Relaxed structures: R3m MoS2(0001) on P63/mmc YCuO2(11-20)

8 cells of MoS2(0001) on 1 of YCuO2(11-20), with [1-210] along [1-100]; the film is strained by +3.1% and −4.1% in the plane and +0.8% along its normal. The learned potential PET-MAD placed the film on the substrate, for up to three pairs of terminations. DFT then relaxed up to 6 Å on each side of the interface, with the rest of the substrate held and the rest of the film rigid, and the same atoms of each slab alone.

The interface (22 Cu, 32 Mo, 44 O, 64 S and 22 Y atoms), relaxed in r2SCAN+rVV10:
184
Lattice="6.0948 0 0 0 11.3472 0 0 0 56" pbc="T T F"
O 4.213 1.042 7.13
O 4.219 4.618 7.139
O 1.883 6.714 7.131
O 1.874 10.29 7.142
Cu 4.247 2.83 7.235
Y 6.092 5.678 7.195
Cu 1.859 8.502 7.239
Y 6.092 11.343 7.198
Y 3.046 0 8.698
Y 3.046 5.668 8.698
O 0.992 1.038 8.796
Cu 0.941 2.838 8.836
O 0.99 4.637 8.796
O 5.099 6.71 8.797
Cu 5.145 8.509 8.841
O 5.1 10.308 8.801
O 4.061 1.022 10.544
Cu 4.072 2.836 10.53
O 4.062 4.65 10.547
O 2.033 6.694 10.544
Cu 2.027 8.509 10.528
O 2.033 10.323 10.546
Y 0 0.001 10.59
Y 6.094 5.674 10.589
Y 3.047 0 12.307
O 1.016 1.024 12.307
Cu 1.016 2.837 12.307
O 1.016 4.649 12.307
Y 3.047 5.674 12.307
O 5.079 6.698 12.307
Cu 5.079 8.51 12.307
O 5.079 10.323 12.307
Y 0 0 14.067
O 4.063 1.024 14.067
Cu 4.063 2.837 14.067
O 4.063 4.649 14.067
Y 0 5.674 14.067
O 2.032 6.698 14.067
Cu 2.032 8.51 14.067
O 2.032 10.323 14.067
Y 3.047 0 15.826
O 1.016 1.024 15.826
Cu 1.016 2.837 15.826
O 1.016 4.649 15.826
Y 3.047 5.674 15.826
O 5.079 6.698 15.826
Cu 5.079 8.51 15.826
O 5.079 10.323 15.826
Y 0 0 17.585
O 4.063 1.024 17.585
Cu 4.063 2.837 17.585
O 4.063 4.649 17.585
Y 0 5.674 17.585
O 2.032 6.698 17.585
Cu 2.032 8.51 17.585
O 2.032 10.323 17.585
Y 3.047 0 19.345
O 1.016 1.024 19.345
Cu 1.016 2.837 19.345
O 1.016 4.649 19.345
Y 3.047 5.674 19.345
O 5.079 6.698 19.345
Cu 5.079 8.51 19.345
O 5.079 10.323 19.345
O 4.073 1.016 21.101
Cu 4.085 2.826 21.117
O 4.066 4.636 21.079
Y 6.087 5.667 21.082
O 2.023 6.689 21.102
Cu 2.011 8.499 21.118
O 2.03 10.31 21.079
Y 0.008 11.34 21.082
O 0.997 1.024 22.89
Cu 0.934 2.818 22.855
O 0.977 4.615 22.862
Y 3.037 5.641 22.917
O 5.098 6.697 22.891
Cu 5.159 8.492 22.855
O 5.117 10.289 22.861
Y 3.058 11.315 22.916
O 4.233 4.509 24.336
O 1.861 10.182 24.334
Cu 4.216 2.742 24.41
Cu 1.881 8.415 24.409
O 4.193 0.964 24.516
Y 6.081 5.633 24.514
O 1.903 6.638 24.516
Y 0.014 11.307 24.513
S 0.018 2.086 27.184
S 3.057 2.099 27.18
S 1.541 4.914 27.196
S 4.59 4.935 27.215
S 0.008 7.76 27.184
S 3.064 7.773 27.179
S 1.531 10.609 27.215
S 4.58 10.588 27.197
Mo 4.581 3.05 28.748
Mo 1.54 8.724 28.747
Mo 0.008 0.217 28.771
Mo 3.059 0.232 28.753
Mo 1.541 3.047 28.76
Mo 0.019 5.891 28.771
Mo 3.061 5.905 28.753
Mo 4.58 8.72 28.761
S 0.009 2.091 30.316
S 3.064 2.089 30.317
S 1.545 4.925 30.314
S 4.582 4.926 30.316
S 0.018 7.765 30.316
S 3.056 7.762 30.317
S 1.539 10.599 30.316
S 4.576 10.598 30.314
S 1.534 1.052 33.407
S 4.582 1.052 33.407
S 0.011 3.889 33.407
S 3.058 3.889 33.407
S 1.534 6.726 33.407
S 4.582 6.726 33.407
S 0.011 9.562 33.407
S 3.058 9.562 33.407
Mo 0.011 2.017 34.966
Mo 3.059 2.017 34.966
Mo 1.535 4.854 34.966
Mo 4.583 4.854 34.966
Mo 0.011 7.691 34.966
Mo 3.059 7.691 34.966
Mo 1.535 10.527 34.966
Mo 4.583 10.527 34.966
S 1.536 1.054 36.526
S 4.583 1.054 36.526
S 0.012 3.891 36.526
S 3.06 3.891 36.526
S 1.536 6.728 36.526
S 4.583 6.728 36.526
S 0.012 9.565 36.526
S 3.06 9.565 36.526
S 0.011 0.106 39.66
S 3.058 0.106 39.66
S 1.534 2.943 39.66
S 4.582 2.943 39.66
S 0.011 5.78 39.66
S 3.058 5.78 39.66
S 1.534 8.617 39.66
S 4.582 8.617 39.66
Mo 1.535 1.071 41.219
Mo 4.583 1.071 41.219
Mo 0.011 3.908 41.219
Mo 3.059 3.908 41.219
Mo 1.535 6.745 41.219
Mo 4.583 6.745 41.219
Mo 0.011 9.582 41.219
Mo 3.059 9.582 41.219
S 0.012 0.109 42.778
S 3.06 0.109 42.778
S 1.536 2.946 42.778
S 4.583 2.946 42.778
S 0.012 5.782 42.778
S 3.06 5.782 42.778
S 1.536 8.619 42.778
S 4.583 8.619 42.778
S 0.002 1.934 45.817
S 3.049 1.934 45.817
S 1.525 4.771 45.817
S 4.573 4.771 45.817
S 0.002 7.608 45.817
S 3.049 7.608 45.817
S 1.525 10.445 45.817
S 4.573 10.445 45.817
Mo 0.002 0.061 47.375
Mo 3.049 0.061 47.375
Mo 1.526 2.898 47.375
Mo 4.573 2.898 47.375
Mo 0.002 5.735 47.375
Mo 3.049 5.735 47.375
Mo 1.526 8.572 47.375
Mo 4.573 8.572 47.375
S 0.003 1.936 48.934
S 3.05 1.936 48.934
S 1.526 4.773 48.934
S 4.574 4.773 48.934
S 0.003 7.61 48.934
S 3.05 7.61 48.934
S 1.526 10.447 48.934
S 4.574 10.447 48.934

The strained slab of R3m MoS2(0001) alone (32 Mo and 64 S atoms), relaxed in r2SCAN+rVV10:
96
Lattice="6.0948 0 0 0 11.3472 0 0 0 35.84" pbc="T T F"
S 3.047 2.114 7.073
S 6.094 2.114 7.073
S 1.523 4.951 7.073
S 4.571 4.951 7.073
S 3.048 7.788 7.073
S 6.094 7.788 7.073
S 1.524 10.625 7.073
S 4.571 10.625 7.073
Mo 3.046 0.24 8.633
Mo 6.094 0.24 8.633
Mo 1.523 3.076 8.632
Mo 4.57 3.076 8.632
Mo 3.046 5.913 8.632
Mo 6.094 5.913 8.632
Mo 1.522 8.75 8.632
Mo 4.57 8.751 8.632
S 3.046 2.113 10.191
S 6.094 2.113 10.191
S 1.522 4.95 10.191
S 4.57 4.95 10.191
S 3.046 7.787 10.191
S 6.093 7.787 10.191
S 1.523 10.623 10.192
S 4.57 10.623 10.191
S 1.515 1.112 13.24
S 4.563 1.112 13.24
S 3.039 3.949 13.24
S 6.086 3.949 13.24
S 1.515 6.785 13.24
S 4.563 6.785 13.24
S 3.039 9.622 13.24
S 6.086 9.622 13.24
Mo 3.04 2.077 14.799
Mo 6.087 2.077 14.799
Mo 1.516 4.914 14.799
Mo 4.563 4.914 14.799
Mo 3.04 7.75 14.799
Mo 6.087 7.75 14.799
Mo 1.516 10.587 14.799
Mo 4.563 10.587 14.799
S 1.517 1.114 16.358
S 4.564 1.114 16.358
S 3.041 3.951 16.358
S 6.088 3.951 16.358
S 1.517 6.788 16.358
S 4.564 6.788 16.358
S 3.041 9.625 16.358
S 6.088 9.625 16.358
S 3.039 0.166 19.492
S 6.086 0.166 19.492
S 1.515 3.003 19.492
S 4.563 3.003 19.492
S 3.039 5.84 19.492
S 6.086 5.84 19.492
S 1.515 8.677 19.492
S 4.563 8.677 19.492
Mo 1.516 1.131 21.052
Mo 4.563 1.131 21.052
Mo 3.04 3.968 21.052
Mo 6.087 3.968 21.052
Mo 1.516 6.805 21.052
Mo 4.563 6.805 21.052
Mo 3.04 9.642 21.052
Mo 6.087 9.642 21.052
S 3.041 0.169 22.611
S 6.088 0.169 22.611
S 1.517 3.006 22.611
S 4.564 3.006 22.611
S 3.041 5.842 22.611
S 6.088 5.842 22.611
S 1.517 8.679 22.611
S 4.564 8.679 22.611
S 3.03 1.994 25.65
S 6.077 1.994 25.65
S 1.506 4.831 25.65
S 4.554 4.831 25.65
S 3.03 7.668 25.65
S 6.077 7.668 25.65
S 1.506 10.505 25.65
S 4.554 10.505 25.65
Mo 3.03 0.121 27.208
Mo 6.078 0.121 27.208
Mo 1.506 2.958 27.208
Mo 4.554 2.958 27.208
Mo 3.03 5.795 27.208
Mo 6.078 5.795 27.208
Mo 1.506 8.632 27.208
Mo 4.554 8.632 27.208
S 3.031 1.996 28.767
S 6.078 1.996 28.767
S 1.507 4.833 28.767
S 4.555 4.833 28.767
S 3.031 7.67 28.767
S 6.078 7.67 28.767
S 1.507 10.507 28.767
S 4.555 10.507 28.767
